Relaxed surfaces of CsZn3CdGa3Al2Te3Se9 (P1)

Miller indices refer to the conventional cell with roughly a = 9.0 Å, b = 9.0 Å, c = 9.0 Å, alpha = 107.4°, beta = 107.4°, gamma = 107.4°. A slab's termination, or an adsorbate's site, needn't be the most stable one. Unless it was free, the lattice is the bulk crystal's, which may come from another functional.

A (011) slab (6 Al, 3 Cd, 3 Cs, 9 Ga, 27 Se, 9 Te and 9 Zn atoms), relaxed in r2SCAN+rVV10 with the first 25 atoms held:
66
Lattice="8.9479 0 0 -0.1818 14.3766 0 0 0 29.961" pbc="T T F"
Se 0.791 1.544 12.54
Se 8.483 5.858 12.806
Cd 1.458 4.051 12.886
Se 7.706 9.443 13.22
Al 0.584 7.928 13.496
Zn 8.497 11.762 13.621
Se 6.696 13.389 13.629
Se 6.01 2.897 13.911
Zn 7.817 1.193 14.008
Se 5.079 6.715 14.184
Al 6.87 5.114 14.431
Te 4.272 10.742 14.64
Cs 3.541 0.225 14.826
Ga 6.068 8.794 14.914
Te 2.527 3.818 15.431
Se 1.445 7.849 15.751
Zn 3.369 6.266 15.934
Te 0.729 12.079 15.922
Ga 2.315 10.071 16.21
Se 8.565 1.172 16.451
Se 7.688 5.148 16.681
Ga 0.424 3.405 16.858
Se 6.859 8.803 17.155
Se 5.604 13.117 17.421
Cd 7.526 11.31 17.501
Se 2.243 13.396 8.148
Se 0.704 6.401 8.503
Se 0.677 10.25 8.631
Se 1.512 2.395 8.692
Cd 3.193 11.056 8.886
Al 2.998 0.813 9.511
Zn 1.871 4.67 9.495
Se 7.712 13.828 9.533
Te 6.979 3.366 9.689
Zn 1.245 8.214 9.814
Al 0.637 12.371 9.769
Cs 6.447 7.206 10.211
Ga 8.727 1.638 10.376
Te 5.21 10.819 10.633
Se 4.406 0.644 11.316
Te 3.632 4.907 11.308
Zn 6.124 13.307 11.322
Ga 5.321 2.941 11.58
Se 2.38 8.267 11.915
Se 1.475 12.291 12.019
Ga 3.151 10.534 12.305
Al 6.755 0.815 18.109
Se 4.954 2.382 18.061
Se 4.005 6.307 18.236
Se 2.199 14.007 18.292
Zn 5.818 4.705 18.488
Se 3.139 10.162 18.454
Zn 4.974 8.468 18.728
Al 3.883 12.449 18.996
Te 1.501 3.682 19.244
Ga 3.144 1.521 19.6
Cs 0.507 7.575 19.663
Te 8.739 11.405 20.201
Se 7.64 0.712 20.326
Ga 8.209 2.999 20.342
Zn 0.745 13.907 20.384
Ga 6.285 10.885 20.816
Te 6.79 4.949 20.905
Se 5.989 8.596 20.888
Se 4.601 12.461 21.21
Se 2.461 0.857 21.736

A (100) slab (4 Al, 2 Cd, 2 Cs, 6 Ga, 18 Se, 6 Te and 6 Zn atoms), relaxed in r2SCAN+rVV10 with the first 19 atoms held:
44
Lattice="8.902 0 0 2.5383 8.7086 0 0 0 31.8502" pbc="T T F"
Cd 2.553 2.032 12.613
Se 7.261 0.561 12.85
Te 9.37 3.546 13.646
Ga 7.981 7.989 13.775
Se 3.545 6.503 14.124
Te 3.735 0.886 14.841
Ga 1.742 5.221 15.131
Cs 5.987 3.881 15.358
Zn 4.322 8.136 15.849
Te 8.7 6.708 16.001
Se 8.901 1.065 16.412
Se 2.628 3.934 17.027
Se 5.325 6.822 17.582
Ga 9.855 8.443 17.659
Al 0.865 2.608 18.056
Se 5.424 1.184 18.192
Se 7.84 3.945 18.604
Zn 3.493 5.648 18.605
Zn 6.076 8.559 19.102
Se 5.201 6.062 8.791
Se 5.157 0.233 9.133
Zn 6.229 4.129 9.73
Se 8.214 3 9.785
Ga 3.561 5.25 10.315
Al 6.203 7.707 10.403
Se 10.428 6.347 10.483
Zn 6.701 1.217 10.575
Se 1.627 0.21 10.934
Se 4.495 3.497 11.453
Zn 8.757 4.762 11.478
Se 6.967 6.358 12.251
Al 2.587 7.679 12.266
Se 10.729 7.193 19.455
Se 1.801 1.452 19.908
Al 6.23 2.693 19.885
Cd 8.816 5.644 20.441
Se 4.52 4.308 20.468
Te 6.659 7.209 21.313
Ga 2.712 3.085 21.581
Se 7.126 1.69 21.808
Ga 5.106 0.63 22.291
Te 9.89 4.572 22.7
Cs 3.185 7.844 22.768
Te 3.46 1.813 23.76

A (010) slab (4 Al, 2 Cd, 2 Cs, 6 Ga, 18 Se, 6 Te and 6 Zn atoms), relaxed in r2SCAN+rVV10 with the first 21 atoms held:
44
Lattice="8.902 0 0 -2.7115 8.5272 0 0 0 31.8641" pbc="T T F"
Se 4.468 3.12 12.425
Zn 1.783 7.124 12.406
Ga 1.126 0.358 12.926
Se 1.006 4.857 13.114
Zn 6.249 1.704 13.456
Te 6.162 6.633 13.755
Se 2.787 8.103 14.348
Ga -0.796 5.198 14.708
Se 2.042 1.479 14.812
Te 6.832 3.128 15.559
Zn 0.955 8.506 15.852
Cs 3.449 4.813 16.012
Cd 0.015 1.534 16.465
Se 0.089 6.334 16.698
Se 5.301 7.757 17.381
Se 4.723 1.1 17.891
Al -1.673 6.676 18.341
Te 1.197 3.032 18.474
Se 6.363 4.522 19.004
Al 3.686 8.344 19.087
Ga 2.904 1.368 19.447
Cs 8.096 0.917 8.35
Se 4.749 2.11 8.515
Cd 3.843 4.469 8.999
Se 1.565 3.132 9.652
Se 7.281 4.904 10.041
Al 3.502 1.937 10.513
Te 3.757 6.768 10.463
Se -0.006 8.3 11.168
Al -0.037 3.718 11.296
Ga 5.558 5.187 11.624
Se 8.131 1.49 11.903
Se 2.838 6.174 19.585
Zn -0.738 3.315 20.215
Se -0.759 7.802 20.253
Ga 4.704 5.087 20.735
Se 7.405 1.013 20.913
Zn 1.142 6.51 21.337
Te 3.604 2.789 21.612
Ga 5.369 0.995 22.143
Se 0.301 4.339 22.177
Zn -1.629 5.453 22.543
Se 5.175 6.183 22.771
Te 1.759 7.725 23.563

A (101) slab (6 Al, 3 Cd, 3 Cs, 9 Ga, 27 Se, 9 Te and 9 Zn atoms), relaxed in r2SCAN+rVV10 with the first 25 atoms held:
66
Lattice="9.071 0 0 0.3493 14.4036 0 0 0 29.926" pbc="T T F"
Se 8.416 5.129 12.524
Ga 1.08 3.433 12.647
Se 7.586 8.969 12.734
Zn 8.574 11.219 13.181
Se 6.766 12.92 13.175
Se 5.557 2.318 13.461
Ga 7.279 0.683 13.906
Zn 6.631 4.457 14.138
Te 4.684 6.234 14.064
Se 4.01 10.237 14.226
Ga 5.747 8.57 14.271
Se 3.439 14.011 14.347
Al 5.114 12.32 14.794
Se 2.068 3.449 14.896
Al 3.834 1.783 15.065
Cs 1.179 7.081 15.206
Te 0.553 10.821 15.532
Cd 1.424 13.424 15.948
Se 8.175 0.735 16.107
Se 7.612 4.663 16.314
Zn 0.18 2.907 16.42
Te 6.777 8.275 16.715
Se 5.925 12.367 17.068
Ga 7.66 10.671 17.192
Se 4.746 1.803 17.279
Se 1.04 1.716 8.145
Se 0.204 5.782 8.708
Te 7.529 13.489 8.885
Zn 1.485 3.751 9.124
Se 8.393 9.537 9.059
Ga 8.247 1.341 9.548
Se 6.525 3.024 9.589
Se 5.916 6.797 9.769
Ga 0.636 7.781 9.926
Zn 8.953 11.776 10.002
Se 4.832 10.567 10.136
Al 7.499 5.024 10.238
Cs 4.074 14.212 10.347
Al 6.493 9.019 10.538
Te 3.131 3.6 11.071
Cd 3.969 6.208 11.361
Se 2.035 7.951 11.744
Zn 3.138 10.178 11.73
Se 1.39 11.882 11.82
Te 0.146 1.043 12.15
Zn 5.807 3.964 17.727
Se 3.932 5.674 17.651
Se 3.245 9.665 18.005
Ga 4.765 7.818 18.373
Te 2.188 13.492 18.671
Se 1.169 3.062 18.767
Ga 2.961 1.409 18.911
Se 0.632 6.852 18.898
Al 1.213 9.101 18.929
Zn 4.265 11.933 18.891
Al 2.311 5.104 19.313
Se 8.662 10.688 19.498
Cs 7.626 14.381 19.635
Cd 7.417 6.301 19.968
Te 6.841 3.68 20.264
Zn 6.444 10.093 20.463
Se 5.562 7.907 20.653
Se 5.285 11.971 21.015
Ga 4.456 3.577 21.217
Te 3.849 1.156 21.366
Se 2.964 5.319 21.553

A (110) slab (6 Al, 3 Cd, 3 Cs, 9 Ga, 27 Se, 9 Te and 9 Zn atoms), relaxed in r2SCAN+rVV10 with the first 24 atoms held:
66
Lattice="8.902 0 0 -0.1732 14.6235 0 0 0 29.767" pbc="T T F"
Zn 0.955 3.137 12.455
Se 7.197 8.724 12.751
Se 6.189 12.709 12.987
Se 5.301 1.686 13.346
Zn 7.974 11.018 13.365
Al 7.229 0.26 13.579
Cd 6.205 4.123 13.805
Te 4.12 5.954 13.892
Te 3.451 9.881 14.243
Ga 5.395 8.159 14.28
Se 2.712 13.742 14.441
Ga 4.605 12.228 14.746
Se 2.011 2.994 14.777
Al 3.686 1.27 15.102
Cs 0.738 7.136 15.176
Se 0.075 10.806 15.53
Se 8.12 0.206 15.8
Zn 0.826 13.082 15.914
Ga 0.193 2.388 16.235
Te 7.387 4.314 16.304
Se 6.28 8.055 16.569
Se 5.521 12.166 16.939
Zn 7.145 10.342 17.016
Se 4.658 1.305 17.312
Se 1.102 1.464 8.237
Se 0.024 5.461 8.517
Te 6.668 13.546 8.589
Se 7.826 9.1 8.892
Zn 1.412 3.541 9.209
Te 6.101 2.687 9.336
Ga 8.071 1.009 9.516
Al 0.367 7.442 9.675
Cd 8.162 11.655 9.668
Se 5.382 6.505 9.849
Se 4.529 10.376 10.133
Ga 7.145 4.808 10.187
Cs 3.429 14.583 10.487
Al 6.089 8.671 10.556
Se 2.867 3.613 11.064
Zn 3.587 5.871 11.338
Se 1.812 7.643 11.471
Ga 2.791 9.893 11.623
Te 1.041 11.802 11.74
Se -0.008 0.87 11.97
Se 8.211 4.971 12.357
Se 3.587 5.228 17.522
Zn 5.463 3.539 17.894
Se 2.723 9.053 17.861
Al 4.469 7.379 18.027
Te 1.448 13.188 18.505
Cd 3.645 11.546 18.659
Te 0.909 2.437 18.811
Ga 2.941 0.767 18.969
Se 0.176 6.314 19.034
Al 0.793 8.514 19.022
Ga 2.113 4.719 19.394
Se 8.213 10.285 19.419
Cs 6.867 14.395 19.663
Zn 6.931 5.674 19.915
Se 6.387 3.437 20.176
Se 5.274 7.369 20.331
Ga 6.116 9.59 20.348
Se 3.833 0.71 21.136
Zn 4.186 3.042 21.126
Te 4.74 11.416 21.25
Se 2.746 4.837 21.602

A (10-1) slab (4 Al, 2 Cd, 2 Cs, 6 Ga, 18 Se, 6 Te and 6 Zn atoms), relaxed in r2SCAN+rVV10 with the first 17 atoms held:
44
Lattice="9.071 0 0 3.7397 9.089 0 0 0 30.3011" pbc="T T F"
Ga 1.658 3.492 12.549
Te 2.688 5.934 12.863
Se 6.927 0.779 13.196
Ga 9.77 7.666 13.231
Cs 6.161 4.415 14.045
Se 5.581 8.099 14.31
Cd 8.897 0.605 14.91
Te 9.666 3.267 14.883
Se 8.908 6.918 15.392
Se 4.327 1.718 15.975
Al 7.256 8.532 16.004
Se 3.523 5.503 16.472
Zn 2.542 3.326 16.66
Zn 10.716 6.911 17.092
Te 8.026 0.169 17.509
Ga 6.062 1.827 17.673
Se 7.05 4.076 17.674
Se 2.574 2.338 8.181
Se 10.912 6.259 8.845
Se 6.265 1.016 9.21
Al 10.518 3.932 9.269
Zn 4.389 2.553 9.766
Zn 9.466 7.935 9.861
Te 5.618 4.813 10.113
Se 4.565 8.73 10.446
Ga 3.733 6.429 10.456
Zn 7.965 1.116 10.937
Se 8.9 3.509 10.981
Se 7.994 7.224 11.643
Al 6.293 8.914 12.113
Se 3.518 2.005 12.188
Se 6.129 7.992 18.107
Zn 5.206 5.672 18.163
Se 1.453 2.567 18.777
Al 8.779 4.188 19.408
Se 9.673 6.439 19.353
Ga 7.802 7.955 19.833
Ga 3.417 3.182 19.861
Te 5.17 1.316 20.133
Se 4.155 5.288 20.467
Cs 12.398 8.827 21.204
Se 8.267 3.374 21.53
Cd 6.523 5.184 21.672
Te 6.917 7.815 22.241

A (01-1) slab (4 Al, 2 Cd, 2 Cs, 6 Ga, 18 Se, 6 Te and 6 Zn atoms), relaxed in r2SCAN+rVV10 with the first 19 atoms held:
44
Lattice="8.9479 0 0 -3.3709 9.2322 0 0 0 30.4248" pbc="T T F"
Ga 2.63 7.313 12.533
Te 3.781 4.913 12.715
Te 4.733 8.734 12.967
Cd 7.035 2.043 13.239
Zn -0.943 5.916 13.75
Te 0.237 3.61 14.032
Al 3.499 0.481 14.278
Se 0.946 7.464 14.278
Se 5.112 2.096 15.047
Se 6.204 5.883 15.377
Zn 5.575 8.194 15.407
Se 1.708 0.705 15.883
Cs 2.868 4.668 16.571
Se 3.651 8.352 16.993
Al 6.162 1.374 17.106
Se -1.056 3.028 17.494
Zn -1.804 5.471 17.552
Se 0.118 6.934 17.926
Ga -0.673 9.175 17.951
Se 3.248 1.233 8.177
Zn 3.322 3.495 8.603
Se 4.699 5.381 8.587
Cs 5.503 9.198 9.217
Se 0.994 3.792 9.811
Zn 4.284 0.985 10.286
Se 1.821 7.755 10.276
Al 0.354 5.935 10.477
Ga 5.516 4.663 10.65
Se 6.269 2.39 10.74
Se -1.749 6.376 11.372
Se 2.581 0.967 12.097
Ga 1.856 3.28 12.063
Se 4.314 1.688 18.586
Se 5.237 5.519 19.144
Ga 4.546 7.883 19.248
Ga -0.065 2.625 19.686
Te 0.956 0.192 19.958
Te 1.933 4.014 20.29
Zn 5.653 1.161 20.486
Cd 0.673 6.466 20.538
Al 6.656 5.125 21.001
Te 2.914 8.078 21.289
Se 7.088 2.829 21.436
Se -1.31 6.685 22.258

A (-123) slab (12 Al, 6 Cd, 6 Cs, 18 Ga, 54 Se, 18 Te and 18 Zn atoms), relaxed in r2SCAN+rVV10 with the first 44 atoms held:
132
Lattice="17.0305 0 0 -1.9223 17.1985 0 0 0 26.8353" pbc="T T F"
Ga 6.375 0.634 12.246
Al 4.166 5.922 12.244
Se 15.066 5.372 12.259
Se 1.908 6.699 12.314
Se 9.666 9.307 12.294
Se -0.009 12.049 12.261
Zn 9.937 13.783 12.315
Se 7.569 14.58 12.282
Te 11.551 15.868 12.256
Te 3.768 1.163 12.383
Al 9.911 2.013 12.362
Se 7.6 2.709 12.425
Zn 13.729 3.381 12.421
Se 11.321 3.996 12.35
Zn 0.375 4.75 12.441
Se 5.351 8.029 12.374
Ga 15.569 10.131 12.373
Se 13.196 10.648 12.412
Ga 6.16 12.601 12.357
Cd 7.907 7.377 12.472
Te 3.614 12.932 12.564
Cs -1.902 17.06 12.552
Se 14.463 2.03 14.321
Se 4.788 4.773 14.288
Zn 14.734 6.507 14.342
Se 12.365 7.303 14.309
Te -0.682 8.591 14.283
Ga 9.249 10.556 14.273
Se 0.91 15.294 14.286
Al 7.041 15.844 14.271
Se 4.783 16.621 14.341
Se 10.148 0.753 14.401
Ga 3.336 2.855 14.4
Se 0.962 3.372 14.439
Ga 10.957 5.325 14.384
Te 6.643 11.085 14.41
Al 12.786 11.935 14.389
Zn -0.427 13.303 14.448
Se 14.196 13.919 14.377
Cd 12.704 0.101 14.5
Se 10.474 12.631 14.452
Zn 3.249 14.673 14.468
Te 8.411 5.655 14.591
Cs 2.895 9.784 14.579
Cs 7.748 12.656 7.386
Se 11.308 3.433 7.532
Te 3.761 13.279 7.641
Se -1.687 16.84 7.655
Se 14.532 5.301 7.972
Te 11.343 16.179 7.989
Se 1.765 6.741 8.116
Te 13.032 10.659 8.081
Se 7.431 2.704 8.166
Se 3.7 1.355 8.307
Se 5.511 8.172 8.295
Se 9.409 9.426 8.296
Se 0.008 12.147 8.295
Al 13.307 3.495 8.63
Ga 15.404 10.472 8.737
Ga 13.686 15.554 8.719
Zn 9.72 2.274 8.762
Cd -0.091 5.091 8.752
Ga 7.767 7.891 8.794
Zn 2.4 11.53 8.78
Al 0.3 16.767 8.822
Zn 6.047 0.962 8.892
Te 8.695 5.917 10.133
Ga 1.594 7.814 10.135
Cd 3.445 14.341 10.142
Se 4.688 4.727 10.198
Cs 12.223 7.37 10.19
Se 10.261 12.686 10.211
Ga 12.673 0.128 10.279
Se 14.145 2.067 10.344
Zn 7.028 3.904 10.267
Te 15.97 8.513 10.299
Al 5.105 9.276 10.316
Zn 12.54 11.918 10.328
Al -0.577 13.339 10.303
Se 4.952 16.506 10.337
Se 10.288 0.623 10.435
Ga 3.292 2.788 10.352
Te 0.73 2.986 10.444
Zn 8.995 10.619 10.382
Se 6.533 11.252 10.397
Se 14.158 14.001 10.445
Se 2.773 9.92 10.511
Se 0.797 15.296 10.545
Ga 13.983 3.421 16.215
Se 5.819 8.01 16.241
Se -1.783 17.069 16.244
Al 11.874 8.627 16.262
Se 9.586 9.339 16.345
Se 0.347 11.879 16.276
Se 7.708 14.681 16.269
Zn 0.658 16.496 16.339
Te 4.151 1.348 16.37
Al 0.515 4.77 16.363
Se 2.027 6.613 16.418
Se 13.115 10.697 16.403
Se 3.861 13.231 16.397
Te 11.418 3.862 16.546
Se 15.244 5.444 16.502
Ga 6.293 12.705 16.505
Ga 13.828 15.038 16.539
Zn 8.108 7.3 16.634
Zn 4.53 6.016 16.657
Cd 15.636 9.816 16.72
Te 11.283 15.483 16.664
Cs 7.668 2.737 17.207
Al 16.457 1.611 17.591
Ga -0.182 13.507 17.817
Zn 5.187 9.535 17.924
Al 3.557 14.948 17.921
Zn 12.543 0.344 18.009
Ga 10.823 6.04 18.018
Zn 7.099 16.259 18.01
Ga 1.456 8.222 18.146
Cd 3.339 3.275 18.173
Se 14.294 2.071 18.316
Se 12.498 7.594 18.292
Se 0.702 3.406 18.398
Cs 10.438 12.119 18.502
Se 1.251 15.294 18.497
Se 2.951 9.9 18.578
Se 5.078 4.948 18.682
Se 8.653 6.074 18.672
Te 6.653 11.536 18.721
Te 14.53 13.871 18.749
Se 10.443 0.693 18.875
Se 4.906 16.453 18.919
Te -0.882 8.384 19.01

A (001) slab (8 Al, 4 Cd, 4 Cs, 12 Ga, 36 Se, 12 Te and 12 Zn atoms), relaxed in r2SCAN+rVV10 with the first 38 atoms held:
88
Lattice="9.071 0 0 -3.3904 16.9703 0 0 0 31.8162" pbc="T T F"
Se 2.185 6.989 12.594
Se 5.026 15.474 12.594
Al 6.674 2.802 12.948
Al 0.443 11.287 12.948
Se 1.945 1.36 13.267
Se 4.785 9.845 13.267
Zn 0.4 5.557 13.597
Zn 3.241 14.042 13.597
Se 4.909 4.3 13.697
Se -1.322 12.785 13.697
Te 7.524 7.097 14.486
Te 1.294 15.583 14.486
Zn 3.021 3.026 14.694
Zn 5.861 11.512 14.694
Se 7.586 1.634 14.828
Se 1.356 10.119 14.828
Se 1.381 4.566 15.544
Se 4.222 13.051 15.544
Ga 5.747 0.474 15.912
Cs 4.019 7.201 15.904
Ga -0.483 8.959 15.912
Cs -2.211 15.686 15.904
Zn -0.497 3.295 16.411
Zn 2.344 11.78 16.411
Se 4.01 1.906 16.767
Se 6.85 10.391 16.767
Se 6.766 4.735 17.316
Se 0.535 13.22 17.316
Te 0.546 7.401 17.818
Te 3.386 15.886 17.818
Te 0.553 1.7 18.183
Te 3.394 10.185 18.183
Al 5.114 3.361 18.362
Al -1.117 11.846 18.362
Se 3.439 5.028 18.89
Se 6.28 13.514 18.89
Ga 7.628 6.172 19.094
Ga 1.398 14.658 19.094
Cs 8.204 4.281 8.337
Se 1.297 6.981 8.731
Ga 5.175 14.493 8.84
Se 3 15.308 9.096
Zn 3.571 7.513 9.241
Zn -2.08 16.026 9.225
Se 0.131 1.083 9.663
Se 2.961 9.824 9.681
Te 2.937 3.617 9.941
Te 5.857 12.177 10.021
Te 5.681 6.514 10.252
Te -0.192 14.923 10.453
Al 1.341 8.309 10.665
Al 4.068 16.698 10.696
Se 5.867 1.44 11.167
Se -0.409 9.848 11.208
Ga 1.151 2.533 11.383
Ga 3.935 11.087 11.437
Ga 3.79 5.296 11.703
Ga -2.263 13.933 11.749
Se -0.659 4.112 11.923
Se 2.153 12.637 11.934
Cd 3.905 0.018 12.202
Cd 6.661 8.397 12.15
Ga 7.678 0.682 19.498
Ga 1.547 9.098 19.571
Se -0.239 16.374 19.613
Se 5.833 7.607 19.867
Cd 1.503 3.574 19.969
Cd 4.327 12.047 20.044
Se 5.975 2.207 20.279
Se -0.525 10.468 20.262
Al -1.951 15.021 20.633
Al 4.073 6.22 20.818
Se -0.485 5.031 20.947
Se 2.33 13.491 20.955
Se 5.327 16.505 21.415
Zn 4.255 0.791 21.457
Se 2.47 7.957 21.51
Zn 6.679 8.672 21.855
Ga -1.695 11.949 21.906
Zn 3.15 15.474 22.012
Zn 0.317 6.971 22.107
Te 2.701 2.823 22.413
Te 5.211 10.789 22.467
Se -1.031 14.025 22.581
Se 4.341 4.806 22.734
Se 1.849 16.794 23.373
Cs 7.403 2.736 23.56
Se -0.982 8.138 23.596

A (1-43) slab (12 Al, 6 Cd, 6 Cs, 18 Ga, 54 Se, 18 Te and 18 Zn atoms), relaxed in r2SCAN+rVV10 with the first 44 atoms held:
132
Lattice="9.8283 0 0 3.9294 30.1639 0 0 0 26.8816" pbc="T T F"
Se 3.331 12.781 12.196
Te 10.065 16.965 12.214
Al 7.439 3.41 12.374
Cs 3.215 5.445 12.426
Zn 7.59 10.241 12.448
Se 9.977 10.444 12.429
Al 4.295 14.974 12.45
Se 6.689 14.977 12.449
Zn 7.495 17.341 12.412
Cd 10.8 19.638 12.375
Te 6.988 21.776 12.391
Se 10.238 24.263 12.444
Zn 3.926 1.043 12.496
Se 6.478 1.188 12.52
Se 9.851 3.403 12.493
Se 6.54 7.988 12.511
Ga 4.338 22.069 12.506
Ga 7.782 24.246 12.5
Se 3.744 26.631 12.514
Te 3.725 19.574 12.67
Ga 4.764 28.846 12.665
Se 7.141 28.877 12.683
Se 6.4 4.618 14.198
Te 3.306 8.802 14.217
Se 3.217 2.281 14.432
Zn 10.564 9.178 14.415
Cd 4.04 11.475 14.378
Te 10.057 13.613 14.393
Se 3.479 16.099 14.447
Al 4.609 25.411 14.377
Cs 10.213 27.446 14.429
Zn 0.831 2.078 14.451
Al 7.363 6.81 14.452
Se 9.758 6.813 14.452
Ga 7.407 13.906 14.509
Ga 10.851 16.083 14.503
Se 6.813 18.468 14.516
Zn 10.925 23.044 14.499
Se 3.648 23.189 14.523
Se 7.021 25.404 14.496
Se 13.538 29.988 14.514
Te 6.794 11.411 14.673
Ga 7.833 20.683 14.667
Se 10.21 20.714 14.686
Te 3.451 6.1 7.602
Se 7.043 15.189 8.009
Te 9.893 3.101 8.124
Se 10.098 17.504 8.059
Se 6.892 29.304 8.074
Se 3.894 12.803 8.313
Se 3.624 19.502 8.318
Te 6.875 8.006 8.38
Se 10.037 10.519 8.366
Cs 6.597 21.734 8.437
Se 10.334 24.178 8.423
Se 6.427 1.061 8.489
Se 3.889 26.804 8.472
Cd 1.007 5.61 8.707
Ga 4.298 8.047 8.853
Zn 7.912 17.222 8.911
Al 11.246 19.324 8.877
Zn 11.567 26.109 8.877
Al 4.115 0.797 9.016
Zn 7.496 3.132 8.966
Ga 5.034 14.793 8.985
Ga 7.888 10.31 9.054
Cs 10.29 14.029 9.741
Se 10.001 20.9 10.175
Te 6.992 25.146 10.211
Cd 7.564 27.873 10.181
Te 3.981 29.775 10.236
Al 4.354 11.707 10.311
Zn 4.466 18.537 10.343
Zn 10.659 9.374 10.405
Se 3.644 16.098 10.421
Al 11.006 23.131 10.365
Zn 4.422 25.503 10.37
Ga 0.769 2.082 10.527
Se 3.232 2.421 10.508
Se 6.553 4.693 10.51
Se 3.401 9.432 10.493
Se 6.877 18.63 10.472
Se 3.598 23.129 10.476
Se 6.789 11.684 10.585
Ga 11.203 30.073 10.579
Ga 7.695 6.864 10.706
Se 10.066 6.971 10.74
Te 10.325 27.703 10.68
Te 6.321 0.712 16.116
Te 3.341 5.528 16.205
Se 3.593 26.574 16.244
Cd 7.279 3.293 16.4
Ga 10.51 5.596 16.441
Se 6.599 8.084 16.377
Al 7.702 17.26 16.379
Se 10.216 24.301 16.449
Se 6.953 28.864 16.402
Zn 3.737 1.112 16.538
Ga 4.133 8.015 16.525
Se 9.814 10.319 16.542
Se 6.668 15.062 16.458
Se 10.122 17.223 16.503
Se 6.753 21.8 16.522
Zn 7.839 24.05 16.462
Al 4.537 28.775 16.454
Zn 4.097 14.945 16.551
Se 3.409 12.568 16.681
Cs 3.553 19.477 16.675
Te 9.979 3.131 16.813
Ga 10.849 12.641 16.757
Al 1.184 8.811 17.81
Zn 7.482 6.502 17.9
Cd 4.351 24.797 18.037
Ga 11.338 29.623 18.03
Ga 4.292 4.013 18.083
Zn 11.155 15.546 18.107
Al 7.939 20.449 18.093
Ga 7.843 27.502 18.117
Zn 10.845 22.764 18.172
Se 6.939 18.351 18.347
Se 13.625 29.815 18.442
Se 9.854 6.811 18.493
Se 3.513 16.246 18.457
Se 3.356 8.92 18.576
Se 3.336 2.075 18.723
Se 6.511 4.513 18.745
Se 9.915 13.619 18.668
Te 7.031 25.207 18.784
Te 3.358 22.598 19.115
Te 10.114 27.773 19.22
Se 9.601 21.156 19.414
Cs 6.588 14.993 19.93
